Relaxed point defects in W3S7Na (P1)

Each is one defect in a periodic cell, named by the atoms that it adds and removes. Nearby atoms may have rearranged, and its site needn't be the most stable one. Unless it was free, the lattice is the bulk crystal's, which may come from another functional.

One W vacancy (Na8S56W23, charge -2, atomic moments summing to 1.7 μB), relaxed in r2SCAN+rVV10:
87
Lattice="5.1942 0.7487 11.5263 12.6495 0.0392 -1.1698 1.6032 13.6614 0.6678" pbc="T T T"
W 10.978 2.581 -0.859
W 12.564 5.304 -0.784
W 7.825 2.543 -0.559
W 9.404 5.28 -0.483
W 10.976 8.01 -0.475
W 4.672 2.579 -0.265
W 6.27 5.276 -0.179
W 7.856 8.005 -0.164
W 9.413 10.754 -0.204
W 3.085 5.31 0.11
W 6.278 10.693 0.119
W 4.739 8.021 0.185
W 1.45 8.025 0.424
S 12.715 1.571 0.456
S 9.558 1.525 0.763
S 11.129 4.264 0.851
S 12.687 7.015 0.887
S 14.228 9.75 0.86
S 12.771 12.501 1.044
S 6.377 1.531 1.077
S 7.983 4.231 1.144
S 9.565 6.999 1.19
S 11.135 9.776 1.153
S 3.216 1.556 1.332
S 4.803 4.27 1.447
S 9.573 12.51 1.419
S 6.452 6.981 1.499
S 8.022 9.758 1.471
S 1.645 4.264 1.723
S 6.335 12.501 1.686
S 3.216 7.044 1.778
S 3.229 12.462 1.833
S 4.974 9.692 1.874
S 13.054 5.031 3.927
S 14.209 11.72 4.026
S 8.543 1.768 4.12
Na 10.851 3.341 4.162
S 6.871 4.977 4.403
S 9.691 8.635 4.429
S 2.275 1.952 4.538
Na 5.622 10.036 4.6
Na 11.944 10.24 4.612
Na 4.555 3.509 4.713
S 7.884 11.768 4.703
W 14.113 3.356 4.891
S 3.289 8.517 4.993
W 15.255 10.155 5.171
W 7.799 3.306 5.505
Na 14.656 6.754 5.587
Na 15.603 13.529 5.71
W 8.826 10.123 5.819
S 12.718 2.209 6.131
S 15.777 4.174 6.054
Na 8.399 6.699 6.08
S 13.841 9.278 6.603
S 9.483 4.115 6.65
S 6.306 2.373 6.798
Na 9.036 13.487 6.78
S 7.3 9.126 7.024
S 10.424 10.981 7.048
S 4.318 11.037 7.333
S 14.454 2.512 9.193
S 16.029 5.266 9.276
S 17.602 7.957 9.295
S 11.283 2.498 9.501
S 17.648 13.404 9.517
S 12.874 5.231 9.562
S 14.455 7.929 9.603
S 15.998 10.649 9.571
S 8.148 2.577 9.766
S 14.456 13.403 9.84
S 9.723 5.277 9.878
S 11.311 7.945 9.917
S 12.89 10.648 9.887
S 4.954 2.563 10.056
S 6.562 5.276 10.135
S 11.281 13.365 10.15
S 8.165 8.007 10.243
S 8.142 13.566 10.299
S 9.687 10.681 10.38
S 6.498 10.627 10.463
W 17.755 11.463 10.979
W 16.203 14.236 11.271
W 6.694 3.337 11.533
W 13.02 14.229 11.595
W 9.82 14.288 11.826
W 6.746 14.271 12.094

One W vacancy (Na8S56W23, charge -4), loosely relaxed in r2SCAN+rVV10:
87
Lattice="5.1942 0.7487 11.5263 12.6495 0.0392 -1.1698 1.6032 13.6614 0.6678" pbc="T T T"
W 10.95 2.549 -0.835
W 12.544 5.295 -0.792
W 7.825 2.513 -0.522
W 9.353 5.285 -0.488
W 10.957 8.016 -0.476
W 12.534 10.759 -0.497
W 14.099 13.488 -0.495
W 6.193 5.361 -0.231
W 7.792 8.057 -0.196
W 9.394 10.749 -0.188
W 10.98 13.478 -0.213
W 1.426 2.495 0.03
W 3.051 5.325 0.065
W 4.638 8.062 0.104
W 6.219 10.798 0.099
W 7.874 13.505 0.113
W 1.459 8.023 0.393
W 3.03 10.742 0.398
S 12.647 1.544 0.519
S 9.556 1.522 0.801
S 11.092 4.281 0.852
S 12.686 7.024 0.873
S 14.246 9.783 0.879
S 6.461 1.49 1.133
S 7.881 4.278 1.118
S 12.673 12.49 1.148
S 9.503 7.022 1.168
S 11.113 9.756 1.176
S 3.109 1.505 1.344
S 4.76 4.278 1.287
S 6.36 7.06 1.454
S 7.933 9.783 1.458
S 9.574 12.472 1.46
S 1.638 4.238 1.686
S 3.188 7.037 1.74
S 6.338 12.571 1.712
S 4.79 9.797 1.763
S 3.169 12.469 2.041
S 8.672 2.266 3.85
Na 4.891 3.515 3.915
S 13.277 5.027 3.912
S 14.106 11.726 4.035
Na 11.855 10.108 4.34
S 7.845 11.458 4.434
S 2.6 1.986 4.529
Na 11.04 3.511 4.53
S 9.702 8.372 4.684
Na 5.606 9.878 4.797
W 14.387 3.365 4.871
S 6.972 5.283 4.906
S 3.196 8.533 4.947
W 15.161 10.152 5.153
Na 15.697 13.584 5.486
W 7.856 3.38 5.57
Na 14.761 6.704 5.66
Na 9.148 13.619 5.745
W 8.87 10.067 5.803
S 16.013 4.21 6.041
S 13.013 2.171 6.11
S 16.883 11.067 6.146
S 6.336 2.102 6.496
S 13.744 9.245 6.548
S 10.485 11.205 6.764
S 9.511 3.784 6.927
S 7.381 9.295 7.197
Na 8.59 6.509 7.402
S 14.438 2.496 9.22
S 15.994 5.247 9.286
S 17.581 7.958 9.289
S 11.301 2.484 9.625
S 12.815 5.211 9.575
S 14.424 7.943 9.6
S 16.002 10.663 9.589
S 17.584 13.406 9.552
S 8.019 2.458 9.839
S 9.665 5.37 9.805
S 11.265 8.019 9.859
S 12.846 10.713 9.878
S 14.45 13.392 9.865
S 4.89 2.454 10.09
S 6.528 5.2 10.138
S 8.099 7.989 10.181
S 9.684 10.712 10.18
S 11.281 13.48 10.184
S 8.061 13.371 10.441
S 6.511 10.662 10.454
W 9.755 14.248 11.898

One W vacancy (Na8S56W23, charge -1, atomic moments summing to 0.8 μB), relaxed in r2SCAN+rVV10:
87
Lattice="5.1942 0.7487 11.5263 12.6495 0.0392 -1.1698 1.6032 13.6614 0.6678" pbc="T T T"
W 12.568 5.303 -0.789
W 7.831 2.544 -0.563
W 9.404 5.282 -0.484
W 10.971 8.012 -0.477
W 4.675 2.577 -0.267
W 6.267 5.275 -0.177
W 7.849 8.008 -0.162
W 9.41 10.758 -0.205
W 3.092 5.308 0.113
W 6.262 10.712 0.13
W 4.736 8.037 0.196
W 1.457 8.013 0.444
S 12.717 1.574 0.451
S 9.565 1.521 0.756
S 11.13 4.264 0.846
S 12.68 7.008 0.886
S 14.221 9.736 0.865
S 12.789 12.49 1.014
S 6.385 1.533 1.074
S 7.985 4.231 1.143
S 11.134 9.775 1.149
S 9.563 7.002 1.19
S 3.216 1.546 1.323
S 9.585 12.512 1.415
S 4.806 4.264 1.45
S 6.449 6.982 1.503
S 8.016 9.765 1.471
S 1.646 4.258 1.719
S 6.351 12.513 1.694
S 3.218 7.036 1.789
S 3.22 12.46 1.836
S 4.968 9.704 1.887
S 13.048 5.024 3.924
S 14.197 11.711 4.026
S 8.548 1.783 4.109
Na 10.856 3.338 4.208
S 6.864 4.974 4.407
S 9.699 8.644 4.434
S 2.277 1.959 4.53
Na 5.619 10.032 4.647
Na 11.943 10.247 4.681
S 7.878 11.756 4.696
Na 4.556 3.503 4.751
W 14.113 3.354 4.891
S 3.286 8.522 4.987
W 15.252 10.154 5.174
W 7.798 3.305 5.507
Na 14.65 6.751 5.563
Na 15.602 13.534 5.681
W 8.822 10.121 5.826
S 12.729 2.199 6.136
S 15.769 4.176 6.062
Na 8.409 6.695 6.061
S 16.964 11.081 6.165
S 13.852 9.271 6.615
S 9.473 4.112 6.665
Na 9.044 13.498 6.718
S 6.311 2.359 6.799
S 7.297 9.114 7.025
S 10.404 10.989 7.073
S 14.457 2.513 9.184
S 16.029 5.27 9.272
S 17.61 7.964 9.298
S 11.288 2.5 9.498
S 17.664 13.402 9.506
S 12.872 5.234 9.561
S 14.449 7.932 9.603
S 15.978 10.642 9.562
S 8.154 2.568 9.765
S 14.462 13.402 9.833
S 9.725 5.275 9.877
S 11.302 7.95 9.924
S 12.873 10.654 9.894
S 4.956 2.574 10.044
S 6.57 5.276 10.132
S 11.294 13.373 10.138
S 8.161 8.009 10.254
S 8.143 13.573 10.286
S 9.641 10.698 10.404
S 6.482 10.636 10.454
W 16.173 3.329 10.66
W 17.745 11.44 10.952
W 16.212 14.236 11.259
W 6.694 3.333 11.527
W 13.029 14.228 11.592
W 9.845 14.271 11.817
W 6.775 14.285 12.078

One W vacancy (Na8S56W23, charge -3, atomic moments summing to 0.8 μB), loosely relaxed in r2SCAN+rVV10:
87
Lattice="5.1942 0.7487 11.5263 12.6495 0.0392 -1.1698 1.6032 13.6614 0.6678" pbc="T T T"
W 10.955 2.561 -0.836
W 12.532 5.306 -0.791
W 7.83 2.504 -0.523
W 9.342 5.291 -0.481
W 10.95 8.02 -0.473
W 12.536 10.762 -0.499
W 6.155 5.363 -0.209
W 7.791 8.059 -0.191
W 9.391 10.748 -0.189
W 3.026 5.298 0.074
W 4.636 8.062 0.108
W 6.212 10.803 0.094
W 7.892 13.51 0.103
W 1.455 8.022 0.394
W 3.033 10.741 0.393
S 12.669 1.559 0.501
S 9.566 1.523 0.798
S 11.082 4.287 0.853
S 12.68 7.032 0.875
S 14.249 9.785 0.876
S 6.481 1.476 1.135
S 7.869 4.272 1.122
S 12.682 12.495 1.144
S 9.497 7.026 1.174
S 11.113 9.761 1.174
S 3.151 1.533 1.294
S 4.76 4.277 1.329
S 6.356 7.071 1.464
S 7.925 9.793 1.459
S 9.579 12.469 1.455
S 1.613 4.246 1.701
S 3.182 7.029 1.738
S 6.336 12.592 1.695
S 4.787 9.803 1.761
S 3.17 12.476 2.033
S 8.685 2.256 3.853
S 13.267 5.013 3.916
Na 4.83 3.542 4.031
S 14.152 11.705 4.025
Na 11.909 10.097 4.395
S 2.553 1.968 4.51
S 7.814 11.483 4.463
Na 11.034 3.511 4.556
S 9.706 8.424 4.592
W 14.376 3.35 4.87
S 6.974 5.287 4.862
S 3.225 8.51 4.944
Na 5.644 9.832 4.917
W 15.197 10.13 5.153
W 7.841 3.385 5.549
Na 15.718 13.56 5.512
Na 14.774 6.694 5.638
W 8.891 10.078 5.778
Na 9.143 13.615 5.781
S 16.019 4.188 6.022
S 13.015 2.165 6.129
S 16.914 11.039 6.159
S 6.301 2.126 6.464
S 13.778 9.233 6.554
S 10.508 11.208 6.744
S 9.472 3.796 6.935
S 7.446 9.251 7.196
Na 8.516 6.488 7.346
S 14.447 2.499 9.221
S 15.98 5.256 9.289
S 17.574 7.968 9.292
S 17.588 13.409 9.55
S 11.327 2.466 9.585
S 12.794 5.212 9.593
S 14.415 7.946 9.604
S 16.001 10.664 9.589
S 8.003 2.454 9.789
S 9.664 5.336 9.836
S 11.26 8.016 9.869
S 12.84 10.714 9.878
S 14.462 13.387 9.861
S 4.897 2.468 10.09
S 6.504 5.225 10.125
S 8.098 7.973 10.192
S 9.682 10.709 10.174
S 11.282 13.494 10.183
S 8.053 13.368 10.429
S 6.511 10.659 10.453
W 19.3 14.24 11.023
W 16.18 14.228 11.311
W 6.633 3.288 11.538
W 9.731 14.278 11.883

One S vacancy (Na8S55W24, charge -2, atomic moments summing to 1.7 μB), relaxed in r2SCAN+rVV10:
87
Lattice="5.1942 0.7487 11.5263 12.6495 0.0392 -1.1698 1.6032 13.6614 0.6678" pbc="T T T"
W 10.987 2.546 -0.806
W 12.581 5.284 -0.745
W 7.807 2.527 -0.53
W 9.399 5.272 -0.455
W 10.993 8.01 -0.458
W 12.575 10.752 -0.5
W 14.171 13.484 -0.49
W 4.657 2.508 -0.26
W 6.248 5.274 -0.174
W 7.825 8.027 -0.184
W 9.387 10.756 -0.217
W 1.511 2.506 0.06
W 3.083 5.259 0.119
W 4.673 8.014 0.117
W 1.508 7.991 0.41
W 3.1 10.734 0.372
S 12.717 1.526 0.529
S 9.531 1.512 0.801
S 11.127 4.258 0.889
S 12.724 7.033 0.901
S 14.308 9.788 0.865
S 6.335 1.439 1.081
S 12.706 12.488 1.142
S 7.952 4.235 1.166
S 9.539 7.025 1.192
S 11.122 9.783 1.161
S 3.268 1.433 1.361
S 4.804 4.221 1.443
S 7.921 9.831 1.436
S 9.482 12.488 1.425
S 6.395 7.026 1.474
S 4.863 9.828 1.73
S 1.661 4.216 1.753
S 3.236 7.006 1.772
S 3.317 12.467 2.004
S 13.123 5.055 3.911
S 8.585 1.977 3.994
S 14.203 11.747 4.034
Na 10.885 3.474 4.229
S 9.669 8.609 4.399
Na 11.95 10.188 4.44
S 6.774 5.059 4.495
S 7.851 11.735 4.516
S 2.257 1.911 4.598
Na 4.555 3.432 4.738
W 14.137 3.375 4.917
Na 5.598 10.203 4.934
S 3.351 8.588 4.988
W 15.228 10.176 5.182
W 7.791 3.377 5.492
Na 14.723 6.752 5.544
W 8.865 10.187 5.711
Na 15.492 13.574 5.817
S 15.818 4.181 6.062
Na 8.373 6.757 6.135
S 12.711 2.301 6.183
S 16.892 11.119 6.246
Na 9.145 13.576 6.326
S 13.785 9.242 6.538
S 6.36 2.276 6.731
S 9.455 4.182 6.663
S 10.51 11.137 6.802
S 7.415 9.268 7.07
S 14.457 2.502 9.242
S 16.042 5.232 9.324
S 17.623 7.937 9.32
S 11.288 2.493 9.493
S 12.873 5.217 9.588
S 14.464 7.923 9.622
S 16.037 10.652 9.593
S 17.631 13.413 9.568
S 8.118 2.486 9.79
S 12.88 10.653 9.837
S 14.469 13.401 9.822
S 9.715 5.22 9.891
S 11.297 7.932 9.898
S 4.963 2.464 10.13
S 9.704 10.639 10.146
S 11.292 13.401 10.056
S 6.549 5.193 10.178
S 8.143 7.913 10.2
S 8.128 13.382 10.422
S 6.558 10.634 10.459
W 16.178 14.224 11.31
W 11.437 11.531 11.534
W 12.988 14.2 11.536
W 9.897 14.195 11.824

One interstitial W atom (Na8S56W25, charge +2, atomic moments summing to 1.6 μB), loosely relaxed in r2SCAN+rVV10:
89
Lattice="5.1942 0.7487 11.5263 12.6495 0.0392 -1.1698 1.6032 13.6614 0.6678" pbc="T T T"
W 10.906 2.4 -0.859
W 12.503 5.14 -0.85
S 12.643 1.398 0.477
S 9.454 1.395 0.774
S 11.057 4.135 0.804
S 12.643 6.873 0.808
S 14.224 9.604 0.822
S 6.296 1.371 1.021
S 7.893 4.141 1.039
S 9.471 6.867 1.095
S 11.059 9.598 1.117
S 12.636 12.34 1.116
S 3.144 1.36 1.305
S 4.733 4.109 1.348
S 6.317 6.845 1.369
S 7.885 9.576 1.372
S 9.483 12.323 1.41
S 1.581 4.079 1.637
S 3.153 6.825 1.661
S 4.743 9.575 1.689
S 6.324 12.307 1.688
S 3.174 12.305 1.979
S 13.684 4.869 3.635
S 7.219 2.72 3.677
S 14.484 11.543 3.827
Na 11.366 3.28 4.103
Na 4.309 5.482 4.35
S 9.184 9.93 4.275
S 3.5 2.137 4.492
Na 11.946 10.634 4.596
W 14.786 3.338 4.753
W 5.729 1.585 4.941
S 3.423 8.227 5.058
Na 5.876 9.655 5.093
W 15.313 9.966 5.108
S 7.443 12.959 5.313
Na 16.159 13.351 5.298
S 6.925 5.774 5.638
W 7.527 3.656 5.722
S 13.392 1.984 5.781
Na 14.549 6.693 5.801
W 8.782 11.221 5.969
S 16.109 4.365 6.114
S 9.6 3.307 6.334
S 13.729 9.277 6.459
S 10.668 11.847 6.877
S 6.138 2.402 7.032
Na 8.524 0.745 7.206
Na 8.546 7.367 7.296
S 7.631 10.039 7.398
S 4.324 10.79 7.402
S 14.387 2.341 9.184
S 15.969 5.068 9.238
S 17.542 7.8 9.222
S 11.224 2.318 9.453
S 12.812 5.064 9.474
S 14.399 7.789 9.509
S 15.968 10.526 9.533
S 17.55 13.261 9.537
S 8.056 2.31 9.75
S 9.637 5.049 9.762
S 11.216 7.787 9.781
S 12.811 10.518 9.801
S 14.402 13.249 9.818
S 4.86 2.296 10.075
S 6.458 5.035 10.063
S 8.052 7.768 10.103
S 9.64 10.505 10.107
S 11.248 13.231 10.119
S 6.466 10.503 10.418
S 8.053 13.223 10.4
W 12.941 3.146 10.924
W 14.529 5.887 10.959
W 16.112 8.614 10.979
W 17.691 11.35 10.995
W 19.279 14.082 11.002
W 9.782 3.128 11.204
W 11.363 5.872 11.223
W 12.948 8.603 11.244
W 14.531 11.339 11.277
W 16.114 14.081 11.288
W 6.608 3.113 11.5
W 8.197 5.842 11.522
W 9.79 8.595 11.55
W 11.37 11.319 11.555
W 12.966 14.062 11.568
W 6.614 8.589 11.853
W 8.205 11.314 11.863
W 9.793 14.047 11.853

One interstitial W atom (Na8S56W25, charge +4), loosely relaxed in r2SCAN+rVV10:
89
Lattice="5.1942 0.7487 11.5263 12.6495 0.0392 -1.1698 1.6032 13.6614 0.6678" pbc="T T T"
W 11.038 2.599 -0.832
W 12.618 5.348 -0.797
W 7.881 2.598 -0.535
W 9.466 5.336 -0.481
W 12.637 10.805 -0.468
W 14.218 13.542 -0.468
W 11.054 8.075 -0.423
W 4.71 2.588 -0.245
W 6.313 5.331 -0.189
W 11.05 13.525 -0.169
W 7.885 8.071 -0.141
W 9.463 10.796 -0.144
W 1.55 2.567 0.079
W 3.147 5.298 0.076
W 6.309 10.79 0.138
W 7.888 13.517 0.127
W 4.746 8.044 0.155
W 1.574 8.056 0.38
W 3.146 10.776 0.424
W 4.731 13.514 0.419
S 12.745 1.596 0.529
S 9.602 1.597 0.812
S 11.182 4.315 0.842
S 12.851 7.058 0.891
S 14.354 9.819 0.878
S 6.441 1.59 1.108
S 8.034 4.307 1.145
S 9.608 7.053 1.203
S 11.205 9.826 1.211
S 12.775 12.545 1.176
S 3.284 1.576 1.42
S 4.872 4.303 1.424
S 6.466 7.041 1.501
S 8.023 9.808 1.508
S 9.615 12.541 1.497
S 1.681 4.363 1.75
S 3.243 6.994 1.768
S 4.872 9.794 1.803
S 6.45 12.533 1.773
S 3.29 12.518 2.07
W 14.516 6.05 2.626
S 15.044 8.013 3.615
Na 5.325 2.453 3.728
S 12.669 5.294 3.691
S 13.933 1.854 3.889
S 8.596 1.622 4.122
S 14.12 11.577 4.139
S 7.041 4.84 4.328
Na 11.352 10.763 4.3
W 14.385 3.913 4.398
S 9.399 8.74 4.368
S 3.585 4.676 4.481
Na 11.11 2.694 4.697
Na 5.463 9.545 4.854
S 7.369 11.68 4.924
W 14.6 9.707 5.132
W 7.868 3.189 5.503
W 8.538 10.077 5.891
Na 16.068 12.866 5.897
Na 8.535 6.564 6.048
S 16.423 9.928 6.283
S 12.956 9.093 6.361
S 14.628 4.203 6.494
S 6.226 2.321 6.672
S 9.529 3.935 6.738
Na 8.943 13.464 6.687
S 10.205 10.992 6.989
Na 14.609 6.857 7.147
S 7.185 8.88 7.142
S 14.501 2.517 9.246
S 16.098 5.286 9.278
S 17.669 8.025 9.314
S 11.341 2.52 9.534
S 12.931 5.281 9.565
S 14.528 8.029 9.642
S 16.088 10.717 9.638
S 17.681 13.461 9.598
S 8.167 2.522 9.834
S 9.784 5.265 9.858
S 11.357 8.006 9.911
S 12.935 10.719 9.915
S 14.516 13.439 9.906
S 5.034 2.509 10.118
S 6.604 5.236 10.154
S 8.228 7.977 10.194
S 9.782 10.688 10.227
S 11.355 13.439 10.191
S 6.622 10.713 10.464
S 8.206 13.429 10.482

One interstitial W atom (Na8S56W25, charge -2), relaxed in r2SCAN+rVV10:
89
Lattice="5.1942 0.7487 11.5263 12.6495 0.0392 -1.1698 1.6032 13.6614 0.6678" pbc="T T T"
W 7.757 2.66 -0.558
W 9.37 5.364 -0.525
W 4.595 2.65 -0.268
W 6.194 5.393 -0.22
W 7.75 8.163 -0.193
W 9.302 10.871 -0.207
W 3.005 5.373 0.047
W 4.602 8.098 0.092
W 6.171 10.853 0.079
W 3.005 10.836 0.376
S 12.64 1.665 0.492
S 9.49 1.645 0.762
S 11.079 4.379 0.811
S 12.614 7.124 0.794
S 14.203 9.861 0.831
S 6.315 1.651 1.089
S 7.917 4.379 1.121
S 9.541 7.157 1.076
S 11.054 9.856 1.1
S 12.643 12.589 1.119
S 3.149 1.642 1.36
S 4.73 4.374 1.409
S 9.502 12.61 1.441
S 6.331 7.116 1.455
S 7.886 9.867 1.459
S 1.571 4.359 1.678
S 3.122 7.099 1.705
S 4.733 9.851 1.739
S 6.313 12.594 1.725
S 3.157 12.573 2.024
S 13.4 4.567 3.841
S 8.64 2.034 3.902
S 9.858 8.634 4.318
Na 11.026 3.296 4.428
S 14.537 11.517 4.428
Na 4.596 3 4.6
S 6.641 4.963 4.571
S 7.889 11.661 4.602
Na 12.252 9.998 4.74
S 2.373 1.269 4.766
Na 5.819 9.833 4.837
W 14.287 2.878 4.949
S 3.598 8.231 4.899
W 15.554 9.724 5.259
Na 15.211 6.253 5.442
W 7.803 3.324 5.478
W 9.038 10.134 5.713
Na 8.47 6.702 5.947
S 15.988 3.657 6.078
Na 9.333 13.525 6.15
S 12.788 1.973 6.269
S 14.037 8.557 6.514
Na 15.743 13.094 6.482
S 6.472 2.078 6.694
S 9.451 4.165 6.659
S 10.658 11.133 6.817
S 7.642 9.115 7.05
S 4.627 10.344 7.713
W 15.78 9.12 7.979
S 17.566 7.975 8.999
S 14.381 2.608 9.2
S 15.958 5.328 9.215
S 15.85 10.954 9.382
S 11.221 2.597 9.504
S 12.811 5.332 9.536
S 17.559 13.529 9.534
S 14.378 8.062 9.566
S 8.069 2.586 9.787
S 9.661 5.332 9.843
S 12.79 10.785 9.849
S 14.374 13.524 9.85
S 11.234 8.055 9.858
S 4.899 2.566 10.074
S 6.494 5.295 10.078
S 8.075 8.033 10.144
S 11.228 13.509 10.145
S 9.635 10.756 10.164
S 6.487 10.761 10.416
S 8.07 13.486 10.434
W 16.118 3.41 10.657
W 17.693 6.134 10.666
W 16.183 8.926 10.94
W 17.677 11.605 10.987
W 19.288 14.355 11.016
W 16.122 14.34 11.29
W 6.623 3.387 11.536
W 12.959 14.341 11.614
W 6.589 8.839 11.863
W 9.789 14.324 11.894

One interstitial W atom (Na8S56W25, charge +3, atomic moments summing to 0.8 μB), loosely relaxed in r2SCAN+rVV10:
89
Lattice="5.1942 0.7487 11.5263 12.6495 0.0392 -1.1698 1.6032 13.6614 0.6678" pbc="T T T"
W 12.468 5.146 -0.844
W 9.293 5.138 -0.546
S 12.605 1.395 0.471
S 9.422 1.392 0.763
S 11.024 4.131 0.809
S 12.608 6.88 0.811
S 14.191 9.611 0.814
S 6.253 1.368 1.011
S 7.844 4.131 1.056
S 9.437 6.873 1.107
S 11.031 9.603 1.106
S 12.606 12.337 1.108
S 3.106 1.358 1.303
S 4.701 4.109 1.342
S 6.279 6.848 1.376
S 7.854 9.581 1.377
S 9.45 12.33 1.394
S 1.542 4.082 1.646
S 3.114 6.835 1.66
S 4.708 9.581 1.687
S 6.291 12.312 1.682
S 3.139 12.307 1.97
S 7.435 2.441 3.636
S 13.865 5.138 3.792
Na 11.378 3.567 3.949
S 14.664 11.508 3.873
Na 4.324 5.567 4.055
S 9.345 10.286 4.156
S 3.695 2.469 4.378
W 14.818 3.419 4.735
Na 12.116 10.644 4.665
W 5.767 1.615 4.909
Na 5.929 9.654 4.946
S 3.524 8.139 5.081
W 15.454 9.888 5.126
S 7.072 5.731 5.219
S 13.319 2.027 5.505
W 7.592 3.632 5.573
S 7.364 12.992 5.59
Na 15.971 13.144 5.851
W 8.886 11.265 6.016
Na 14.937 6.678 6.157
S 16.149 4.101 6.268
S 9.598 3.323 6.363
S 13.865 9.25 6.493
S 6.062 2.615 6.94
S 10.733 11.836 6.991
S 7.793 9.831 7.219
Na 8.358 0.775 7.301
Na 8.441 6.85 7.448
S 4.504 10.638 7.424
S 14.35 2.344 9.175
S 17.504 7.801 9.222
S 15.924 5.084 9.251
S 11.189 2.323 9.448
S 12.778 5.068 9.484
S 14.36 7.782 9.522
S 15.932 10.523 9.525
S 17.518 13.262 9.525
S 8.014 2.316 9.747
S 9.601 5.056 9.765
S 11.184 7.791 9.784
S 12.779 10.514 9.803
S 14.37 13.247 9.807
S 4.831 2.299 10.069
S 6.421 5.042 10.069
S 8.018 7.774 10.107
S 9.61 10.503 10.105
S 11.215 13.23 10.115
S 6.441 10.5 10.401
S 8.022 13.225 10.39
W 16.065 3.149 10.659
W 12.904 3.146 10.923
W 16.076 8.615 10.98
W 17.661 11.35 10.98
W 19.246 14.083 10.992
W 9.743 3.129 11.198
W 11.33 5.877 11.226
W 12.913 8.603 11.253
W 14.499 11.34 11.272
W 16.083 14.082 11.277
W 6.571 3.116 11.502
W 8.16 5.846 11.529
W 9.757 8.598 11.55
W 11.337 11.32 11.554
W 12.932 14.063 11.557
W 9.758 14.049 11.847
W 6.576 8.593 11.85
W 8.173 11.317 11.855

One interstitial W atom (Na8S56W25, charge +1, atomic moments summing to 2.3 μB), loosely relaxed in r2SCAN+rVV10:
89
Lattice="5.1942 0.7487 11.5263 12.6495 0.0392 -1.1698 1.6032 13.6614 0.6678" pbc="T T T"
W 10.902 2.413 -0.858
W 12.498 5.15 -0.838
W 9.328 5.145 -0.549
W 10.914 7.875 -0.537
S 12.636 1.407 0.478
S 9.453 1.402 0.772
S 11.051 4.141 0.812
S 12.642 6.885 0.817
S 14.221 9.617 0.82
S 6.289 1.38 1.024
S 7.881 4.14 1.066
S 9.466 6.878 1.11
S 11.055 9.613 1.119
S 12.63 12.351 1.113
S 3.14 1.371 1.309
S 4.727 4.116 1.362
S 6.309 6.862 1.38
S 7.879 9.597 1.382
S 9.475 12.337 1.408
S 1.577 4.092 1.649
S 3.15 6.837 1.673
S 4.738 9.591 1.689
S 6.317 12.324 1.685
S 3.168 12.318 1.974
S 7.435 2.464 3.707
S 13.486 4.735 3.664
S 14.507 11.517 3.824
Na 11.259 3.076 4.32
S 9.307 9.891 4.334
S 3.489 2.145 4.537
Na 4.424 5.282 4.471
Na 11.976 10.747 4.699
W 14.68 3.262 4.776
W 5.764 1.65 5.031
S 3.418 8.195 5.036
W 15.307 9.921 5.1
S 7.16 5.817 5.176
Na 5.857 9.601 5.161
Na 16.302 13.314 5.232
W 7.601 3.687 5.611
S 7.594 13.029 5.556
Na 14.464 6.633 5.663
S 13.396 1.809 5.819
W 8.825 11.193 6.049
S 16.005 4.354 6.115
S 16.964 10.768 6.238
Na 8.875 7.688 6.364
S 13.717 9.22 6.435
S 9.54 3.218 6.521
S 6.008 2.827 6.989
S 10.7 11.827 7.006
Na 8.147 0.66 7.233
S 7.63 9.948 7.407
S 14.38 2.356 9.187
S 15.962 5.085 9.248
S 17.539 7.808 9.232
S 11.219 2.336 9.457
S 12.804 5.076 9.492
S 14.392 7.795 9.527
S 15.961 10.531 9.538
S 17.544 13.272 9.535
S 8.045 2.329 9.749
S 9.633 5.064 9.776
S 11.214 7.796 9.795
S 12.806 10.526 9.806
S 14.395 13.259 9.817
S 4.86 2.313 10.072
S 6.455 5.051 10.074
S 8.051 7.775 10.101
S 9.634 10.51 10.108
S 11.238 13.25 10.109
S 6.463 10.507 10.417
S 8.047 13.237 10.398
W 12.935 3.156 10.934
W 17.687 11.36 10.994
W 19.273 14.096 10.999
W 9.776 3.14 11.208
W 11.358 5.882 11.241
W 12.943 8.616 11.259
W 14.524 11.351 11.281
W 16.108 14.092 11.285
W 6.604 3.126 11.507
W 8.194 5.858 11.533
W 9.779 8.603 11.556
W 11.362 11.335 11.554
W 12.957 14.077 11.564
W 6.616 8.595 11.857
W 8.2 11.325 11.86
W 9.789 14.063 11.851
